Relaxed structures from a DFT study of these cases:
- Si in place of one Ni atom 0.3 Å below the Ni/Si-terminated NiSi(111) surface; axes b < a < c
- Si in place of one Ni atom 0.5 Å below the Ni/Si-terminated NiSi(111) surface; axes b < a < c
- Si in place of one Ni atom 1.7 Å below the Ni/Si-terminated NiSi(111) surface; axes b < a < c
- Si in place of one Ni atom 4.0 Å below the Ni/Si-terminated NiSi(111) surface; axes b < a < c

They can include metastable forms, forms that only their symmetry keeps from distorting, and reference structures, such as a clean host or a free molecule. Many lattices were held, and may come from another functional. Learned potentials proposed many of the starting structures, and made any amorphous part.

A slab (35 Ni and 41 Si atoms), relaxed in rev-vdW-DF2 with the first 26 atoms held:
76
Lattice="10.154 0 0 -0.47 7.5943 0 0 0 24.3" pbc="T T F"
Si 8.977 0.833 5.5
Si 3.665 4.63 5.5
Ni 1.128 0.699 5.714
Ni 5.97 4.496 5.714
Si 5.958 2.223 5.849
Si 0.646 6.02 5.849
Si 3.379 1.497 5.925
Si 8.221 5.294 5.925
Ni 8.209 3.022 6.06
Ni 2.897 6.819 6.06
Si 0.36 2.887 6.274
Si 5.202 6.684 6.274
Ni 7.278 0.711 7.01
Ni 1.966 4.508 7.01
Ni 4.285 3.147 7.279
Ni 9.127 6.944 7.279
Si 1.049 0.97 8.015
Si 5.891 4.768 8.015
Ni 3.354 0.836 8.229
Ni 8.196 4.633 8.229
Si 5.605 1.635 8.44
Si 8.184 2.361 8.365
Si 0.293 5.432 8.44
Si 2.872 6.158 8.365
Ni 0.281 3.159 8.575
Ni 5.123 6.956 8.575
Si 2.585 3.021 8.767
Si 7.426 6.814 8.774
Ni 9.502 0.851 9.545
Ni 4.191 4.645 9.555
Ni 6.481 3.29 9.822
Ni 1.187 7.093 9.807
Si 3.246 1.144 10.513
Si 8.069 4.935 10.522
Ni 0.24 4.797 10.732
Ni 5.561 1.006 10.777
Si 7.81 1.772 10.934
Si 0.211 2.526 10.88
Si 2.497 5.565 10.936
Si 5.07 6.315 10.889
Ni 2.464 3.3 11.081
Ni 7.306 7.093 11.095
Si 9.625 6.971 11.308
Si 4.777 3.18 11.359
Ni 1.529 1.003 12.017
Ni 6.375 4.801 12.077
Ni 8.675 3.449 12.262
Ni 3.368 7.255 12.257
Si 0.14 5.083 13.032
Si 5.401 1.282 13.106
Ni 7.715 1.136 13.22
Ni 2.436 4.933 13.226
Si 9.985 1.927 13.427
Si 2.395 2.665 13.395
Si 4.663 5.737 13.445
Si 7.219 6.475 13.428
Ni 9.494 7.256 13.61
Ni 4.666 3.448 13.686
Si 1.674 7.119 13.768
Si 7.008 3.303 13.858
Ni 8.574 4.962 14.478
Ni 3.684 1.168 14.586
Ni 0.675 3.593 14.798
Ni 5.493 7.39 14.872
Si 7.561 1.239 15.595
Si 2.137 5.199 15.611
Ni 9.833 1.353 15.693
Ni 4.501 5.17 15.661
Si 1.885 2.057 16.016
Si 6.911 5.906 15.969
Si 9.306 6.655 15.953
Ni 1.315 7.389 15.959
Si 4.07 2.997 16.068
Si 8.933 3.411 16.188
Si 6.397 3.548 16.3
Si 3.599 7.189 16.304

A slab (35 Ni and 41 Si atoms), relaxed in rev-vdW-DF2 with the first 26 atoms held:
76
Lattice="10.154 0 0 -0.47 7.5943 0 0 0 24.3" pbc="T T F"
Si 8.977 0.833 5.5
Si 3.665 4.63 5.5
Ni 1.128 0.699 5.714
Ni 5.97 4.496 5.714
Si 5.958 2.223 5.849
Si 0.646 6.02 5.849
Si 3.379 1.497 5.925
Si 8.221 5.294 5.925
Ni 8.209 3.022 6.06
Ni 2.897 6.819 6.06
Si 0.36 2.887 6.274
Si 5.202 6.684 6.274
Ni 7.278 0.711 7.01
Ni 1.966 4.508 7.01
Ni 4.285 3.147 7.279
Ni 9.127 6.944 7.279
Si 1.049 0.97 8.015
Si 5.891 4.768 8.015
Ni 3.354 0.836 8.229
Ni 8.196 4.633 8.229
Si 5.605 1.635 8.44
Si 8.184 2.361 8.365
Si 0.293 5.432 8.44
Si 2.872 6.158 8.365
Ni 0.281 3.159 8.575
Ni 5.123 6.956 8.575
Si 2.59 3.024 8.775
Si 7.429 6.819 8.78
Ni 9.502 0.848 9.556
Ni 4.201 4.647 9.553
Ni 6.501 3.291 9.807
Ni 1.165 7.09 9.819
Si 3.236 1.14 10.512
Si 8.093 4.942 10.517
Ni 5.558 0.996 10.74
Ni 0.253 4.81 10.78
Si 0.229 2.53 10.864
Si 2.515 5.58 10.911
Si 5.076 6.32 10.876
Si 7.801 1.759 10.957
Ni 2.481 3.304 11.097
Ni 7.316 7.095 11.108
Si 4.793 3.158 11.311
Si 9.628 6.986 11.383
Ni 1.539 1.021 12.046
Ni 6.376 4.802 12.031
Ni 8.667 3.452 12.258
Ni 3.401 7.257 12.251
Si 5.453 1.261 13.073
Si 0.091 5.05 13.109
Ni 2.409 4.929 13.173
Ni 7.771 1.127 13.304
Si 10.004 1.971 13.375
Si 4.665 5.712 13.442
Si 7.28 6.463 13.417
Si 2.364 2.684 13.452
Ni 4.643 3.438 13.595
Si 1.702 7.088 13.743
Ni 9.54 7.277 13.744
Si 6.975 3.288 13.795
Ni 3.697 1.148 14.525
Ni 8.518 4.917 14.564
Ni 5.477 7.356 14.849
Ni 0.602 3.506 14.985
Si 2.218 5.14 15.512
Si 9.873 1.243 15.717
Si 7.371 1.376 15.675
Ni 4.518 5.125 15.689
Si 6.773 5.813 15.89
Ni 1.21 7.464 15.899
Si 4.488 2.871 15.968
Ni 6.661 3.556 16.014
Si 2.172 2.107 16.122
Si -0.166 5.673 16.201
Si 3.556 7.177 16.275
Si 8.896 3.603 16.661

A slab (35 Ni and 41 Si atoms), relaxed in rev-vdW-DF2 with the first 26 atoms held:
76
Lattice="10.154 0 0 -0.47 7.5943 0 0 0 24.3" pbc="T T F"
Si 8.977 0.833 5.5
Si 3.665 4.63 5.5
Ni 1.128 0.699 5.714
Ni 5.97 4.496 5.714
Si 5.958 2.223 5.849
Si 0.646 6.02 5.849
Si 3.379 1.497 5.925
Si 8.221 5.294 5.925
Ni 8.209 3.022 6.06
Ni 2.897 6.819 6.06
Si 0.36 2.887 6.274
Si 5.202 6.684 6.274
Ni 7.278 0.711 7.01
Ni 1.966 4.508 7.01
Ni 4.285 3.147 7.279
Ni 9.127 6.944 7.279
Si 1.049 0.97 8.015
Si 5.891 4.768 8.015
Ni 3.354 0.836 8.229
Ni 8.196 4.633 8.229
Si 5.605 1.635 8.44
Si 8.184 2.361 8.365
Si 0.293 5.432 8.44
Si 2.872 6.158 8.365
Ni 0.281 3.159 8.575
Ni 5.123 6.956 8.575
Si 2.583 3.024 8.776
Si 7.425 6.818 8.773
Ni 9.504 0.853 9.548
Ni 4.19 4.645 9.548
Ni 6.49 3.293 9.801
Ni 1.188 7.095 9.811
Si 3.245 1.144 10.525
Si 8.071 4.94 10.518
Ni 0.235 4.796 10.737
Ni 5.564 1.013 10.778
Si 7.811 1.773 10.932
Si 0.222 2.52 10.896
Si 5.052 6.332 10.875
Si 2.487 5.556 10.955
Ni 2.457 3.3 11.099
Ni 7.309 7.092 11.097
Si 4.781 3.175 11.314
Si 9.639 6.979 11.315
Ni 6.356 4.821 12.038
Ni 1.56 1.037 12.077
Ni 8.675 3.459 12.256
Ni 3.353 7.252 12.255
Si 0.147 5.071 13.062
Ni 7.669 1.126 13.189
Si 5.275 1.279 13.163
Ni 2.448 4.942 13.284
Si 4.672 5.782 13.442
Si 7.242 6.467 13.417
Si 9.938 1.941 13.464
Si 2.508 2.641 13.473
Ni 4.678 3.497 13.588
Ni 9.5 7.264 13.588
Si 6.979 3.295 13.775
Si 1.666 7.141 13.786
Ni 8.557 4.945 14.493
Ni 0.659 3.599 14.836
Ni 5.543 7.406 14.831
Si 7.62 1.34 15.558
Ni 9.889 1.355 15.718
Si 2.138 5.208 15.683
Ni 4.516 5.225 15.676
Si 4.236 3 15.841
Si 2.029 2.017 15.852
Ni 6.589 3.544 15.965
Si 6.868 5.801 16.007
Si 9.229 6.69 15.964
Ni 1.32 7.38 15.971
Si 8.936 3.417 16.25
Si 3.59 7.284 16.19
Si 5.644 1.341 16.916

A slab (35 Ni and 41 Si atoms), relaxed in rev-vdW-DF2 with the first 26 atoms held:
76
Lattice="10.154 0 0 -0.47 7.5943 0 0 0 24.3" pbc="T T F"
Si 8.977 0.833 5.5
Si 3.665 4.63 5.5
Ni 1.128 0.699 5.714
Ni 5.97 4.496 5.714
Si 5.958 2.223 5.849
Si 0.646 6.02 5.849
Si 3.379 1.497 5.925
Si 8.221 5.294 5.925
Ni 8.209 3.022 6.06
Ni 2.897 6.819 6.06
Si 0.36 2.887 6.274
Si 5.202 6.684 6.274
Ni 7.278 0.711 7.01
Ni 1.966 4.508 7.01
Ni 4.285 3.147 7.279
Ni 9.127 6.944 7.279
Si 1.049 0.97 8.015
Si 5.891 4.768 8.015
Ni 3.354 0.836 8.229
Ni 8.196 4.633 8.229
Si 5.605 1.635 8.44
Si 8.184 2.361 8.365
Si 0.293 5.432 8.44
Si 2.872 6.158 8.365
Ni 0.281 3.159 8.575
Ni 5.123 6.956 8.575
Si 2.584 3.025 8.776
Si 7.429 6.821 8.774
Ni 9.506 0.851 9.553
Ni 4.198 4.642 9.556
Ni 6.491 3.288 9.824
Ni 1.184 7.094 9.799
Si 3.239 1.136 10.524
Si 8.085 4.932 10.519
Ni 5.55 0.994 10.734
Ni 0.254 4.799 10.746
Si 0.221 2.527 10.884
Si 2.511 5.574 10.93
Si 5.078 6.311 10.887
Si 7.819 1.77 10.951
Ni 2.475 3.302 11.099
Ni 7.323 7.096 11.1
Si 9.64 6.972 11.313
Si 4.788 3.182 11.359
Ni 1.541 1.027 12.04
Ni 6.383 4.816 12.054
Ni 8.689 3.462 12.271
Ni 3.4 7.245 12.285
Si 5.523 1.258 13.016
Si 0.135 5.049 13.071
Ni 2.47 4.937 13.226
Ni 7.789 1.141 13.27
Si 2.398 2.678 13.44
Si 7.274 6.462 13.421
Si 10.014 1.986 13.491
Si 4.7 5.721 13.517
Ni 9.515 7.28 13.591
Ni 4.688 3.411 13.679
Si 1.636 7.064 13.716
Si 7.014 3.324 13.817
Ni 8.621 4.981 14.596
Si 3.899 1.177 14.807
Ni 0.792 3.65 14.897
Ni 5.563 7.427 14.879
Si 2.337 5.267 15.599
Si 7.611 1.388 15.659
Ni 9.992 1.366 15.703
Ni 4.693 5.217 15.771
Si 9.48 6.714 15.946
Ni 1.551 7.504 15.915
Ni 6.768 3.638 16.015
Si 6.968 5.945 16.004
Si 2.024 2.216 16.192
Si 4.549 3.064 16.255
Si 9.04 3.374 16.304
Si 3.774 7.096 16.669

A slab (35 Ni and 41 Si atoms), relaxed in rev-vdW-DF2 with the first 26 atoms held:
76
Lattice="10.154 0 0 -0.47 7.5943 0 0 0 24.3" pbc="T T F"
Si 8.977 0.833 5.5
Si 3.665 4.63 5.5
Ni 1.128 0.699 5.714
Ni 5.97 4.496 5.714
Si 5.958 2.223 5.849
Si 0.646 6.02 5.849
Si 3.379 1.497 5.925
Si 8.221 5.294 5.925
Ni 8.209 3.022 6.06
Ni 2.897 6.819 6.06
Si 0.36 2.887 6.274
Si 5.202 6.684 6.274
Ni 7.278 0.711 7.01
Ni 1.966 4.508 7.01
Ni 4.285 3.147 7.279
Ni 9.127 6.944 7.279
Si 1.049 0.97 8.015
Si 5.891 4.768 8.015
Ni 3.354 0.836 8.229
Ni 8.196 4.633 8.229
Si 5.605 1.635 8.44
Si 8.184 2.361 8.365
Si 0.293 5.432 8.44
Si 2.872 6.158 8.365
Ni 0.281 3.159 8.575
Ni 5.123 6.956 8.575
Si 2.597 3.03 8.791
Si 7.417 6.839 8.77
Ni 9.508 0.818 9.541
Ni 4.196 4.662 9.568
Ni 6.497 3.309 9.79
Ni 1.185 7.086 9.822
Si 3.271 1.137 10.526
Si 8.06 5.003 10.462
Ni 5.585 1.013 10.766
Si 0.379 2.436 10.788
Ni 0.212 4.754 10.847
Si 7.822 1.737 10.868
Si 5.083 6.328 10.909
Si 2.511 5.589 10.975
Ni 2.514 3.316 11.136
Ni 7.345 7.097 11.15
Si 4.833 3.198 11.332
Si 9.666 6.961 11.358
Ni 1.6 1.014 12.087
Ni 6.444 4.836 12.08
Si 8.759 3.434 12.293
Ni 3.425 7.277 12.293
Si 5.503 1.306 13.093
Si 0.248 5.159 13.21
Ni 7.804 1.226 13.281
Ni 2.513 4.959 13.278
Si 2.475 2.693 13.469
Si 4.731 5.801 13.528
Si 7.289 6.52 13.482
Si -0.011 1.942 13.591
Ni 4.71 3.508 13.609
Ni 9.551 7.283 13.642
Si 1.763 7.163 13.847
Si 6.976 3.373 13.936
Ni 3.824 1.21 14.603
Ni 8.641 5.03 14.66
Ni 5.642 7.454 14.912
Ni 0.827 3.652 14.958
Si 7.648 1.436 15.683
Si 2.334 5.229 15.699
Ni 10.025 1.427 15.81
Ni 4.695 5.216 15.766
Si 4.571 2.981 16.002
Si 9.389 6.804 16.042
Ni 1.459 7.444 16.036
Si 2.176 2.13 16.084
Ni 6.786 3.666 16.104
Si 6.961 5.966 16.082
Si 9.064 3.423 16.341
Si 3.733 7.221 16.325
